Relaxed point defects in CrSeMg4N4 (I-4)

Each is one defect in a periodic cell, named by the atoms that it adds and removes. Nearby atoms may have rearranged, and its site needn't be the most stable one. Unless it was free, the lattice is the bulk crystal's, which may come from another functional.

Li in place of one Mg atom (Cr8LiMg31N32Se8, charge +1), loosely relaxed in r2SCAN+rVV10:
80
Lattice="-7.6223 7.6223 0 -7.6223 -7.6223 0 -7.6223 0 9.4484" pbc="T T T"
Mg -4.645 -1.761 0.239
Mg -10.179 1.927 0.187
Mg -12.408 -1.862 0.281
Mg -2.882 1.793 0.256
N -8.926 -6.968 1.003
N -14.058 -0.688 0.97
N -6.275 -0.647 0.966
Se -7.52 -3.919 1.051
N -8.788 0.686 1.054
Se -7.542 3.797 1.123
N -10.624 5.144 1.313
N -10.751 -2.583 1.386
N -4.468 2.508 1.383
Mg -13.507 1.037 2.025
Mg -9.678 -0.889 2.088
Mg -5.574 0.914 2.173
Mg -9.55 6.698 2.203
Cr -11.442 -3.838 2.384
Cr -10.988 3.905 2.429
Mg -6.783 -1.969 2.474
N -12.605 2.992 2.477
Mg -8.634 -5.587 2.596
Mg -14.308 -2 2.625
Mg -8.414 2.002 2.627
N -12.766 4.189 2.926
N -10.199 -4.527 3.407
N -12.71 -3.151 3.388
Se -11.558 0.134 3.35
N -9.876 3.194 3.487
Se -3.905 -0.23 3.629
N -8.3 -1.265 3.656
N -14.755 1.15 3.661
N -15.897 -1.359 3.77
N -6.894 1.26 3.783
Mg -9.367 -2.927 4.442
Li -13.365 2.476 4.4
Mg -13.439 -4.716 4.556
Cr -15.293 -0.029 4.733
Cr -7.634 -0.028 4.716
Mg -9.338 4.795 4.699
Mg -12.33 -1.721 4.909
Mg -10.498 1.786 4.912
Mg -10.559 -5.901 4.964
Mg -12.497 5.594 5.141
Se -14.975 3.78 5.636
N -13.929 -0.59 5.696
N -8.935 0.632 5.669
N -6.428 -0.741 5.759
N -16.571 0.652 5.755
N -10.734 -2.555 5.977
N -12.006 2.617 6.045
N -12.109 -5.101 6.158
Se -15.164 -3.816 6.181
N -10.743 5.144 6.176
Mg -13.247 1.07 6.742
Mg -13.214 -6.823 6.829
Mg -9.629 -0.982 6.782
Mg -17.328 -0.833 6.968
Cr -11.361 -3.782 7.051
Cr -11.412 3.819 7.12
Mg -16.084 2.1 7.17
Mg -14.215 -1.763 7.348
Mg -8.726 1.866 7.322
Mg -14.379 5.51 7.363
N -17.664 3.212 8.026
N -12.567 -3.039 8.061
N -10.178 3.135 8.142
N -12.719 4.465 8.107
Se -11.445 0.06 8.157
N -14.654 -6.434 8.359
Mg -13.862 -4.557 8.43
N -8.333 -1.291 8.384
N -14.581 1.274 8.383
N -15.91 -1.24 8.484
Se -19.103 0.126 8.525
Mg -17.039 -2.886 9.203
Mg -13.371 2.806 9.191
Mg -16.983 4.786 9.179
Cr -15.201 0.026 9.441
Cr -7.685 -0.032 9.412

Li in place of one Mg atom (Cr8LiMg31N32Se8, charge +3), loosely relaxed in r2SCAN+rVV10:
80
Lattice="-7.6223 7.6223 0 -7.6223 -7.6223 0 -7.6223 0 9.4484" pbc="T T T"
Mg -4.714 -1.759 0.118
Mg -10.05 1.97 0.164
Mg -12.368 -1.853 0.312
Mg -2.911 1.781 0.255
N -14.118 -0.751 0.941
N -6.242 -0.586 0.908
N -8.971 -6.944 1.034
Se -7.636 3.817 1.041
N -8.746 0.716 1.103
N -10.657 4.961 1.117
Se -7.452 -3.782 1.179
N -10.726 -2.592 1.424
N -4.471 2.496 1.387
Mg -13.454 0.883 1.983
Mg -9.659 -0.853 2.113
Mg -5.511 0.899 2.145
N -12.292 2.794 2.145
Mg -9.443 6.618 2.08
Cr -11.43 -3.849 2.392
Mg -6.734 -1.772 2.513
Cr -11.04 4.195 2.542
Mg -8.587 -5.553 2.553
Mg -14.326 -2.085 2.606
Mg -8.329 2.03 2.674
N -12.806 3.554 2.93
N -10.189 -4.572 3.404
N -12.704 -3.151 3.378
Se -4.138 -1.155 3.435
Se -11.501 0.197 3.418
N -9.897 3.363 3.426
N -14.727 1.157 3.615
N -15.897 -1.347 3.718
N -8.276 -1.225 3.716
N -6.761 1.244 3.766
Mg -9.348 -2.933 4.401
Li -13.506 2.467 4.5
Mg -13.435 -4.699 4.566
Cr -15.301 -0.014 4.684
Cr -7.578 0.01 4.752
Mg -9.354 4.948 4.806
Mg -12.342 -1.708 4.9
Mg -10.485 1.902 4.939
Mg -10.518 -5.84 4.989
Mg -12.679 5.388 5.52
N -8.896 0.727 5.622
N -13.954 -0.55 5.665
N -16.627 0.63 5.707
Se -14.998 3.87 5.723
N -10.74 -2.576 5.935
N -6.45 -0.699 5.874
N -12.007 2.72 6.048
N -12.106 -5.146 6.099
Se -15.203 -3.836 6.143
N -10.709 5.201 6.33
Mg -9.628 -0.942 6.657
Mg -13.212 1.086 6.756
Mg -13.215 -6.772 6.91
Cr -11.384 -3.803 6.994
Mg -17.37 -0.738 7.082
Mg -16.066 2.086 7.11
Cr -11.365 3.855 7.201
Mg -14.29 -1.76 7.282
Mg -8.738 1.865 7.345
Mg -14.431 5.574 7.542
N -17.687 3.171 7.946
N -12.607 -3.051 7.981
Se -11.409 0.056 8.11
N -12.72 4.507 8.127
N -10.149 3.14 8.208
N -14.673 -6.382 8.426
N -8.432 -1.19 8.368
N -14.59 1.308 8.358
Mg -13.917 -4.5 8.509
N -15.911 -1.21 8.495
Se -19.128 0.22 8.66
Mg -16.994 4.78 8.977
Mg -16.988 -2.871 9.243
Mg -13.389 2.829 9.199
Cr -7.731 0.003 9.421
Cr -15.194 0.068 9.431

Li in place of one Mg atom (Cr8LiMg31N32Se8, atomic moments summing to 0.7 μB), loosely relaxed in r2SCAN+rVV10:
80
Lattice="-7.6223 7.6223 0 -7.6223 -7.6223 0 -7.6223 0 9.4484" pbc="T T T"
Mg -4.75 -1.797 0.244
Mg -10.474 1.813 0.228
Mg -12.394 -1.829 0.253
Mg -2.866 1.816 0.255
N -8.895 -6.945 1.008
N -13.992 -0.651 1.006
N -6.359 -0.646 0.993
N -8.891 0.67 1.008
Se -7.601 -3.81 1.192
Se -7.607 3.81 1.16
N -12.092 2.563 1.335
N -10.728 5.083 1.317
N -10.771 -2.547 1.367
N -4.479 2.545 1.354
Mg -9.627 -0.938 2.119
Mg -13.257 0.978 2.117
Mg -5.64 0.959 2.109
Mg -9.597 6.678 2.109
Cr -11.394 3.811 2.339
Cr -11.436 -3.815 2.371
Mg -8.557 -5.612 2.633
Mg -14.3 -1.985 2.62
Mg -6.684 -1.971 2.612
Mg -8.559 2 2.607
N -12.627 4.557 3.289
N -10.177 -4.491 3.381
N -12.705 -3.149 3.372
N -10.148 3.154 3.364
Se -3.865 -0.077 3.541
Se -11.446 0.012 3.538
N -15.927 -1.305 3.702
N -8.296 -1.263 3.718
N -14.606 1.197 3.704
N -6.959 1.272 3.722
Li -13.332 2.819 4.406
Mg -13.445 -4.745 4.483
Mg -9.396 -2.899 4.495
Mg -9.445 4.762 4.485
Cr -15.261 -0.023 4.704
Cr -7.632 0.002 4.725
Mg -10.526 -5.846 4.959
Mg -12.373 -1.811 4.977
Mg -10.49 1.829 4.961
Mg -12.438 5.707 5.034
N -13.987 -0.674 5.719
N -6.378 -0.673 5.74
N -16.538 0.664 5.709
N -8.894 0.677 5.73
Se -15.109 3.754 5.787
Se -15.244 -3.8 5.925
N -12.103 -5.076 6.078
N -10.751 -2.546 6.071
N -12.036 2.576 6.106
N -10.755 5.089 6.087
Mg -13.318 1.029 6.708
Mg -13.263 -6.686 6.83
Mg -17.234 -0.938 6.835
Mg -9.648 -0.914 6.832
Cr -11.42 -3.809 7.077
Cr -11.413 3.817 7.108
Mg -14.283 -1.961 7.341
Mg -16.182 2.032 7.271
Mg -8.58 2.006 7.341
Mg -14.342 5.579 7.328
N -12.679 -3.132 8.085
N -17.772 3.146 8.078
N -10.148 3.159 8.133
N -12.708 4.478 8.095
Se -11.495 0.05 8.225
Se -19.067 -0.001 8.272
N -14.587 -6.348 8.441
N -15.911 -1.264 8.441
N -8.301 -1.258 8.426
N -14.601 1.268 8.405
Mg -13.423 -4.749 9.17
Mg -17.049 -2.858 9.211
Mg -13.403 2.832 9.162
Mg -17.039 4.757 9.162
Cr -15.253 0.01 9.434
Cr -7.63 0.008 9.445

Li in place of one Mg atom (Cr8LiMg31N32Se8, charge +2, atomic moments summing to 0.7 μB), loosely relaxed in r2SCAN+rVV10:
80
Lattice="-7.6223 7.6223 0 -7.6223 -7.6223 0 -7.6223 0 9.4484" pbc="T T T"
Cr -7.571 0.03 0.016
Mg -4.728 -1.802 0.116
Mg -2.952 1.747 0.218
Mg -9.972 2.038 0.221
Mg -12.338 -1.802 0.305
N -8.946 -6.96 0.943
N -6.254 -0.663 0.94
Se -7.397 -3.944 1.035
N -14.06 -0.67 0.96
N -8.72 0.704 1.135
Se -7.71 3.844 1.141
N -10.731 4.976 1.169
N -10.705 -2.611 1.409
N -4.498 2.476 1.39
Mg -13.459 1.116 1.987
Mg -9.376 6.596 2.04
Mg -9.659 -0.873 2.111
Mg -5.522 0.833 2.169
Cr -11.427 -3.869 2.378
Mg -8.611 -5.606 2.508
Mg -6.756 -1.964 2.478
Mg -14.254 -1.998 2.605
N -12.567 3.158 2.582
Cr -11.135 4.347 2.678
Mg -8.395 2.041 2.752
N -12.927 4.223 3.273
N -10.195 -4.619 3.378
N -12.676 -3.142 3.372
Se -11.506 0.231 3.364
Se -3.861 -0.727 3.506
N -9.986 3.405 3.474
N -14.753 1.188 3.638
N -15.842 -1.34 3.718
N -8.274 -1.289 3.673
N -6.786 1.229 3.772
Mg -9.342 -3.001 4.392
Li -13.418 2.469 4.459
Mg -13.422 -4.698 4.55
Cr -15.28 -0.016 4.696
Cr -7.579 -0.044 4.713
Mg -9.36 4.993 4.806
Mg -10.55 -6.007 4.894
Mg -12.299 -1.671 4.902
Mg -10.511 1.906 4.959
Mg -12.682 5.278 5.217
N -8.89 0.681 5.601
N -13.921 -0.55 5.674
N -16.618 0.567 5.732
Se -15.036 3.769 5.75
N -6.42 -0.786 5.783
N -10.71 -2.592 5.906
N -12.08 -5.183 6.078
Se -15.221 -3.848 6.111
N -12.047 2.697 6.086
N -10.796 5.192 6.281
Mg -9.569 -0.994 6.652
Mg -13.17 -6.867 6.826
Mg -13.242 1.091 6.787
Cr -11.36 -3.817 6.966
Mg -17.413 -0.784 7.098
Mg -16.118 2.028 7.133
Cr -11.417 3.851 7.204
Mg -14.308 -1.778 7.269
Mg -8.733 1.84 7.332
Mg -14.371 5.507 7.446
N -12.595 -3.051 7.919
N -17.688 3.19 7.965
Se -11.392 -0.004 8.081
N -10.166 3.124 8.173
N -12.726 4.481 8.204
N -14.638 -6.445 8.323
N -8.351 -1.259 8.349
Mg -13.822 -4.592 8.355
N -14.602 1.288 8.401
N -15.932 -1.241 8.519
Se -19.1 0.302 8.682
Mg -17.044 4.812 9.015
Mg -16.966 -2.94 9.243
Mg -13.465 2.853 9.265
Cr -7.677 -0.019 9.376
